Relaxed crystal structures

BaMg9Pt2 (I41/amd), relaxed in r2SCAN:
{"group": "I4_1/amd", "origin": 2, "cell": {"a": 11.733, "c": 7.742}, "sites": [["Ba", "4a", 0, 0.75, 0.125], ["Mg", "4b", 0, 0.25, 0.375], ["Mg", "32i", 0.1237, 0.0513, 0.201], ["Pt", "8d", 0, 0, 0.5]]}

Mg2Pt3Bi (P4/nmm), relaxed in r2SCAN:
{"group": "P4/nmm", "origin": 2, "cell": {"a": 4.101, "c": 13.409}, "sites": [["Pt", "2a", 0.75, 0.25, 0], ["Pt", "4f", 0.75, 0.25, 0.2686], ["Mg", "2c", 0.25, 0.25, 0.1314], ["Mg", "2c", 0.25, 0.25, 0.8632], ["Bi", "2c", 0.25, 0.25, 0.4091]]}

Mg2Rh2PtBi (P4/nmm), relaxed in r2SCAN:
{"group": "P4/nmm", "origin": 2, "cell": {"a": 4.158, "c": 13.012}, "sites": [["Pt", "2a", 0.75, 0.25, 0], ["Rh", "4f", 0.75, 0.25, 0.2663], ["Mg", "2c", 0.25, 0.25, 0.1314], ["Mg", "2c", 0.25, 0.25, 0.8619], ["Bi", "2c", 0.25, 0.25, 0.3968]]}

Mg2Pd2PtBi (P4/nmm), relaxed in r2SCAN:
{"group": "P4/nmm", "origin": 2, "cell": {"a": 4.195, "c": 12.502}, "sites": [["Pt", "2a", 0.75, 0.25, 0], ["Pd", "4f", 0.75, 0.25, 0.2759], ["Mg", "2c", 0.25, 0.25, 0.136], ["Mg", "2c", 0.25, 0.25, 0.8601], ["Bi", "2c", 0.25, 0.25, 0.4266]]}

Mg5Pt6Pb (P4/nmm), relaxed in r2SCAN:
{"group": "P4/nmm", "origin": 2, "cell": {"a": 4.147, "c": 23.881}, "sites": [["Pt", "4f", 0.75, 0.25, 0.0745], ["Pt", "4f", 0.75, 0.25, 0.2227], ["Pt", "4f", 0.75, 0.25, 0.3709], ["Mg", "2c", 0.25, 0.25, 0], ["Mg", "2c", 0.25, 0.25, 0.1486], ["Mg", "2c", 0.25, 0.25, 0.8514], ["Mg", "2c", 0.25, 0.25, 0.2962], ["Mg", "2c", 0.25, 0.25, 0.7013], ["Pb", "2c", 0.25, 0.25, 0.4512]]}

Mg5Pt6Tl (P4/nmm), relaxed in r2SCAN:
{"group": "P4/nmm", "origin": 2, "cell": {"a": 4.136, "c": 23.498}, "sites": [["Pt", "4f", 0.75, 0.25, 0.0758], ["Pt", "4f", 0.75, 0.25, 0.2273], ["Pt", "4f", 0.75, 0.25, 0.3784], ["Mg", "2c", 0.25, 0.25, 0], ["Mg", "2c", 0.25, 0.25, 0.1517], ["Mg", "2c", 0.25, 0.25, 0.8482], ["Mg", "2c", 0.25, 0.25, 0.3034], ["Mg", "2c", 0.25, 0.25, 0.6951], ["Tl", "2c", 0.25, 0.25, 0.4639]]}

Mg5Pt6Tl (P4/mmm), relaxed in PBEsol:
{"group": "P4/mmm", "cell": {"a": 2.953, "c": 21.879}, "sites": [["Mg", "1a", 0, 0, 0], ["Mg", "2g", 0, 0, 0.161], ["Mg", "2g", 0, 0, 0.3223], ["Pt", "2h", 0.5, 0.5, 0.0802], ["Pt", "2h", 0.5, 0.5, 0.2415], ["Pt", "2h", 0.5, 0.5, 0.4034], ["Tl", "1b", 0, 0, 0.5]]}

Mg5Pt6Tl (P4/mmm), relaxed in r2SCAN:
{"group": "P4/mmm", "cell": {"a": 2.972, "c": 21.801}, "sites": [["Mg", "1a", 0, 0, 0], ["Mg", "2g", 0, 0, 0.16], ["Mg", "2g", 0, 0, 0.3203], ["Pt", "2h", 0.5, 0.5, 0.0799], ["Pt", "2h", 0.5, 0.5, 0.24], ["Pt", "2h", 0.5, 0.5, 0.4006], ["Tl", "1b", 0, 0, 0.5]]}

Mg14Pt16Tl3 (P4/mmm), relaxed in r2SCAN:
{"group": "P4/mmm", "cell": {"a": 4.172, "c": 31.941}, "sites": [["Mg", "1a", 0, 0, 0], ["Mg", "1c", 0.5, 0.5, 0], ["Mg", "2g", 0, 0, 0.1101], ["Mg", "2h", 0.5, 0.5, 0.1101], ["Mg", "2g", 0, 0, 0.2202], ["Mg", "2h", 0.5, 0.5, 0.2203], ["Mg", "2g", 0, 0, 0.3302], ["Mg", "2h", 0.5, 0.5, 0.3316], ["Pt", "4i", 0, 0.5, 0.0551], ["Pt", "4i", 0, 0.5, 0.1652], ["Pt", "4i", 0, 0.5, 0.2751], ["Pt", "4i", 0, 0.5, 0.3848], ["Tl", "2g", 0, 0, 0.445], ["Tl", "1d", 0.5, 0.5, 0.5]]}

Mg5Pt6In (P4/mmm), relaxed in PBEsol:
{"group": "P4/mmm", "cell": {"a": 2.955, "c": 21.546}, "sites": [["Mg", "1a", 0, 0, 0], ["Mg", "2g", 0, 0, 0.1632], ["Mg", "2g", 0, 0, 0.3264], ["Pt", "2h", 0.5, 0.5, 0.0816], ["Pt", "2h", 0.5, 0.5, 0.2452], ["Pt", "2h", 0.5, 0.5, 0.4113], ["In", "1b", 0, 0, 0.5]]}

Mg5Rh2Pt4Sn (P4/mmm), relaxed in PBEsol:
{"group": "P4/mmm", "cell": {"a": 3.026, "c": 20.274}, "sites": [["Mg", "1a", 0, 0, 0], ["Mg", "2g", 0, 0, 0.1684], ["Mg", "2g", 0, 0, 0.3349], ["Pt", "2h", 0.5, 0.5, 0.0844], ["Pt", "2h", 0.5, 0.5, 0.2525], ["Rh", "2h", 0.5, 0.5, 0.42], ["Sn", "1b", 0, 0, 0.5]]}

Mg5Pd2Pt4Tl (P4/mmm), relaxed in PBEsol:
{"group": "P4/mmm", "cell": {"a": 2.997, "c": 21.172}, "sites": [["Mg", "1a", 0, 0, 0], ["Mg", "2g", 0, 0, 0.1625], ["Mg", "2g", 0, 0, 0.3243], ["Pt", "2h", 0.5, 0.5, 0.0813], ["Pt", "2h", 0.5, 0.5, 0.2442], ["Pd", "2h", 0.5, 0.5, 0.4065], ["Tl", "1b", 0, 0, 0.5]]}

Mg5Pt6Hg (P4/mmm), relaxed in r2SCAN:
{"group": "P4/mmm", "cell": {"a": 2.97, "c": 21.459}, "sites": [["Mg", "1a", 0, 0, 0], ["Mg", "2g", 0, 0, 0.1628], ["Mg", "2g", 0, 0, 0.3256], ["Pt", "2h", 0.5, 0.5, 0.0813], ["Pt", "2h", 0.5, 0.5, 0.2437], ["Pt", "2h", 0.5, 0.5, 0.4054], ["Hg", "1b", 0, 0, 0.5]]}

Mg5Rh2Pt4Tl (P4/mmm), relaxed in PBEsol:
{"group": "P4/mmm", "cell": {"a": 3.07, "c": 19.754}, "sites": [["Mg", "1a", 0, 0, 0], ["Mg", "2g", 0, 0, 0.1677], ["Mg", "2g", 0, 0, 0.3335], ["Pt", "2h", 0.5, 0.5, 0.0843], ["Pt", "2h", 0.5, 0.5, 0.2508], ["Rh", "2h", 0.5, 0.5, 0.4127], ["Tl", "1b", 0, 0, 0.5]]}

Mg7Pt8Tl (P4/mmm), relaxed in r2SCAN:
{"group": "P4/mmm", "cell": {"a": 4.196, "c": 14.377}, "sites": [["Tl", "1a", 0, 0, 0], ["Mg", "1c", 0.5, 0.5, 0], ["Pt", "4i", 0, 0.5, 0.1346], ["Mg", "2g", 0, 0, 0.2572], ["Mg", "2h", 0.5, 0.5, 0.2565], ["Pt", "4i", 0, 0.5, 0.3782], ["Mg", "1b", 0, 0, 0.5], ["Mg", "1d", 0.5, 0.5, 0.5]]}

LiMg4Pd2Pt4Tl (P4/nmm), relaxed in r2SCAN:
{"group": "P4/nmm", "origin": 2, "cell": {"a": 4.256, "c": 20.692}, "sites": [["Pt", "4f", 0.75, 0.25, 0.083], ["Pt", "4f", 0.75, 0.25, 0.247], ["Pd", "4f", 0.75, 0.25, 0.4037], ["Mg", "2c", 0.25, 0.25, 0.0001], ["Mg", "2c", 0.25, 0.25, 0.1661], ["Mg", "2c", 0.25, 0.25, 0.8349], ["Li", "2c", 0.25, 0.25, 0.3226], ["Mg", "2c", 0.25, 0.25, 0.676], ["Tl", "2c", 0.25, 0.25, 0.4976]]}

Mg7Pt8Tl (I4/mmm), relaxed in r2SCAN:
{"group": "I4/mmm", "cell": {"a": 5.94, "c": 14.371}, "sites": [["Tl", "2a", 0, 0, 0], ["Mg", "2b", 0, 0, 0.5], ["Mg", "4c", 0, 0.5, 0], ["Mg", "4d", 0, 0.5, 0.25], ["Mg", "4e", 0, 0, 0.2475], ["Pt", "16m", 0.2555, 0.2555, 0.1279]]}

Mg5Pd2Pt4Hg (P4/mmm), relaxed in r2SCAN:
{"group": "P4/mmm", "cell": {"a": 2.995, "c": 21.109}, "sites": [["Mg", "1a", 0, 0, 0], ["Mg", "2g", 0, 0, 0.1633], ["Mg", "2g", 0, 0, 0.3257], ["Pt", "2h", 0.5, 0.5, 0.0818], ["Pt", "2h", 0.5, 0.5, 0.2453], ["Pd", "2h", 0.5, 0.5, 0.407], ["Hg", "1b", 0, 0, 0.5]]}
